Relaxed structures: Ra2ZrO4

Films of Ra2ZrO4 were cut with (001) or (100) faces. Each has the bulk's composition, and bare surfaces. Indices refer to the conventional cell of the ordered crystal (I4/mmm). The in-plane lattice was held at the bulk's, and all atoms relaxed.

Ra2ZrO4 (I4/mmm), relaxed in PBEsol:
{"group": "I4/mmm", "cell": {"a": 4.211, "c": 13.779}, "sites": [["O", "4c", 0, 0.5, 0], ["O", "4e", 0, 0, 0.153], ["Ra", "4e", 0, 0, 0.3531], ["Zr", "2a", 0, 0, 0]]}

Ra2ZrO4 (I4/mmm), relaxed in r2SCAN+rVV10:
{"group": "I4/mmm", "cell": {"a": 4.223, "c": 13.874}, "sites": [["O", "4c", 0, 0.5, 0], ["O", "4e", 0, 0, 0.1524], ["Ra", "4e", 0, 0, 0.3525], ["Zr", "2a", 0, 0, 0]]}

The (001) surface of Ra2ZrO4 (I4/mmm), 13.8 Å film, relaxed in HSE06:
14
Lattice="4.2264 0 0 0 4.2264 0 0 0 24.1066" pbc="T T F"
O 2.113 2.113 6.51
Ra 0 0 6.551
O 2.113 0 8.565
O 0 2.113 8.565
Zr 2.113 2.113 8.565
Ra 0 0 10.633
O 2.113 2.113 10.694
O 0 0 13.412
Ra 2.113 2.113 13.473
Zr 0 0 15.541
O 2.113 0 15.541
O 0 2.113 15.541
O 0 0 17.597
Ra 2.113 2.113 17.556

The (001) surface of Ra2ZrO4 (I4/mmm), 13.8 Å film, relaxed in PBEsol:
14
Lattice="4.2115 0 0 0 4.2115 0 0 0 24.1066" pbc="T T F"
O 2.106 2.106 6.532
Ra 0 0 6.591
O 2.106 0 8.588
O 0 2.106 8.588
Zr 2.106 2.106 8.59
Ra 0 0 10.641
O 2.106 2.106 10.724
O 0 0 13.383
Ra 2.106 2.106 13.465
Zr 0 0 15.517
O 2.106 0 15.518
O 0 2.106 15.518
Ra 2.106 2.106 17.516
O 0 0 17.575

The (001) surface of Ra2ZrO4 (I4/mmm), 13.8 Å film, relaxed in r2SCAN:
14
Lattice="4.2388 0 0 0 4.2388 0 0 0 24.1066" pbc="T T F"
Ra 0 0 6.523
O 2.119 2.119 6.483
Zr 2.119 2.119 8.55
O 2.119 0 8.55
O 0 2.119 8.55
Ra 0 0 10.629
O 2.119 2.119 10.69
O 0 0 13.416
Ra 2.119 2.119 13.478
Zr 0 0 15.557
O 2.119 0 15.557
O 0 2.119 15.557
O 0 0 17.624
Ra 2.119 2.119 17.584

The (001) surface of Ra2ZrO4 (I4/mmm), 13.8 Å film, relaxed in r2SCAN+rVV10:
14
Lattice="4.2228 0 0 0 4.2228 0 0 0 24.1066" pbc="T T F"
Ra 0 0 6.54
O 2.111 2.111 6.498
O 2.111 0 8.565
O 0 2.111 8.565
Zr 2.111 2.111 8.566
Ra 0 0 10.637
O 2.111 2.111 10.704
O 0 0 13.403
Ra 2.111 2.111 13.469
Zr 0 0 15.541
O 2.111 0 15.541
O 0 2.111 15.541
O 0 0 17.608
Ra 2.111 2.111 17.567

The (100) surface of Ra2ZrO4 (I4/mmm), 10.5 Å film, relaxed in HSE06:
35
Lattice="13.8803 0 0 0 4.2264 0 0 0 21.4224" pbc="T T F"
O 0 0 6.468
O 6.94 0 6.506
Ra 2.115 2.113 6.588
Zr 6.94 2.113 6.62
Ra 11.765 2.113 6.588
O 4.842 2.113 6.721
O 9.038 2.113 6.721
Zr 0 0 8.512
O 2.113 0 8.478
O 11.768 0 8.478
Ra 4.918 0 8.56
Ra 8.962 0 8.56
O 0 2.113 8.58
O 6.94 2.113 8.611
O 0 0 10.711
O 6.94 0 10.711
Ra 2.038 2.113 10.711
O 4.826 2.113 10.711
Zr 6.94 2.113 10.711
O 9.054 2.113 10.711
Ra 11.842 2.113 10.711
O 0 2.113 12.842
O 6.94 2.113 12.811
Zr 0 0 12.91
O 2.113 0 12.944
Ra 4.918 0 12.862
Ra 8.962 0 12.862
O 11.768 0 12.944
O 4.842 2.113 14.701
O 9.038 2.113 14.701
Ra 2.115 2.113 14.834
Zr 6.94 2.113 14.802
Ra 11.765 2.113 14.834
O 6.94 0 14.916
O 0 0 14.954

The (100) surface of Ra2ZrO4 (I4/mmm), 10.5 Å film, relaxed in PBEsol:
35
Lattice="13.779 0 0 0 4.2115 0 0 0 21.4224" pbc="T T F"
O 0 0 6.478
O 6.89 0 6.498
Ra 2.09 2.106 6.616
Zr 6.89 2.106 6.623
Ra 11.689 2.106 6.616
O 4.789 2.106 6.761
O 8.99 2.106 6.761
Zr 0 0 8.529
O 2.114 0 8.491
O 11.665 0 8.491
Ra 4.886 0 8.572
Ra 8.893 0 8.572
O 0 2.106 8.595
O 6.89 2.106 8.616
O 0 0 10.711
O 6.89 0 10.711
Ra 2.028 2.106 10.711
O 4.774 2.106 10.711
Zr 6.89 2.106 10.711
O 9.005 2.106 10.711
Ra 11.751 2.106 10.711
O 0 2.106 12.827
O 6.89 2.106 12.806
Zr 0 0 12.894
O 2.114 0 12.931
Ra 4.886 0 12.851
Ra 8.893 0 12.851
O 11.665 0 12.931
O 4.789 2.106 14.661
O 8.99 2.106 14.661
Ra 2.09 2.106 14.806
Zr 6.89 2.106 14.799
Ra 11.689 2.106 14.806
O 0 0 14.944
O 6.89 0 14.924

The (100) surface of Ra2ZrO4 (I4/mmm), 10.5 Å film, relaxed in r2SCAN:
35
Lattice="13.9323 0 0 0 4.2388 0 0 0 21.4224" pbc="T T F"
O 0 0 6.457
O 6.966 0 6.49
Ra 2.12 2.119 6.575
Zr 6.966 2.119 6.605
Ra 11.812 2.119 6.575
O 4.858 2.119 6.719
O 9.075 2.119 6.719
Zr 0 0 8.511
O 2.123 0 8.477
O 11.809 0 8.477
Ra 4.933 0 8.558
Ra 9 0 8.558
O 0 2.119 8.577
O 6.966 2.119 8.604
O 0 0 10.711
O 6.966 0 10.711
Ra 2.049 2.119 10.711
O 4.843 2.119 10.711
Zr 6.966 2.119 10.711
O 9.089 2.119 10.711
Ra 11.883 2.119 10.711
O 0 2.119 12.846
O 6.966 2.119 12.818
Zr 0 0 12.912
O 2.123 0 12.945
Ra 4.933 0 12.864
Ra 9 0 12.864
O 11.809 0 12.945
O 4.858 2.119 14.703
O 9.075 2.119 14.703
Ra 2.12 2.119 14.847
Zr 6.966 2.119 14.817
Ra 11.812 2.119 14.847
O 6.966 0 14.932
O 0 0 14.965

The (100) surface of Ra2ZrO4 (I4/mmm), 10.5 Å film, relaxed in r2SCAN+rVV10:
35
Lattice="13.8755 0 0 0 4.2228 0 0 0 21.4224" pbc="T T F"
O 0 0 6.466
O 6.938 0 6.496
Ra 2.112 2.111 6.586
Zr 6.938 2.111 6.61
Ra 11.764 2.111 6.586
O 4.831 2.111 6.732
O 9.044 2.111 6.732
Zr 0 0 8.521
O 2.121 0 8.489
O 11.754 0 8.489
Ra 4.91 0 8.571
Ra 8.965 0 8.571
O 0 2.111 8.588
O 6.938 2.111 8.609
O 0 0 10.711
O 6.938 0 10.711
Ra 2.043 2.111 10.711
O 4.818 2.111 10.711
Zr 6.938 2.111 10.711
O 9.057 2.111 10.711
Ra 11.833 2.111 10.711
O 0 2.111 12.835
O 6.938 2.111 12.813
Zr 0 0 12.902
O 2.121 0 12.933
Ra 4.91 0 12.852
Ra 8.965 0 12.852
O 11.754 0 12.933
O 4.831 2.111 14.69
O 9.044 2.111 14.69
Ra 2.112 2.111 14.836
Zr 6.938 2.111 14.813
Ra 11.764 2.111 14.836
O 6.938 0 14.926
O 0 0 14.957
